Relaxed crystal structures

HfSn2SeS5 (P3m1), relaxed in r2SCAN+rVV10:
{"group": "P3m1", "cell": {"a": 3.671, "c": 17.951}, "sites": [["Hf", "1a", 0, 0, 0], ["Se", "1b", "1/3", "2/3", 0.0899], ["S", "1c", "2/3", "1/3", 0.26], ["Sn", "1a", 0, 0, 0.3414], ["S", "1b", "1/3", "2/3", 0.4228], ["S", "1c", "2/3", "1/3", 0.5914], ["Sn", "1a", 0, 0, 0.6728], ["S", "1b", "1/3", "2/3", 0.7542], ["S", "1c", "2/3", "1/3", 0.9222]]}

ZrSn2SeS5 (P3m1), relaxed in r2SCAN+rVV10:
{"group": "P3m1", "cell": {"a": 3.685, "c": 17.903}, "sites": [["Zr", "1a", 0, 0, 0], ["Se", "1b", "1/3", "2/3", 0.0915], ["S", "1c", "2/3", "1/3", 0.2602], ["Sn", "1a", 0, 0, 0.3416], ["S", "1b", "1/3", "2/3", 0.4229], ["S", "1c", "2/3", "1/3", 0.5915], ["Sn", "1a", 0, 0, 0.6728], ["S", "1b", "1/3", "2/3", 0.7541], ["S", "1c", "2/3", "1/3", 0.9212]]}
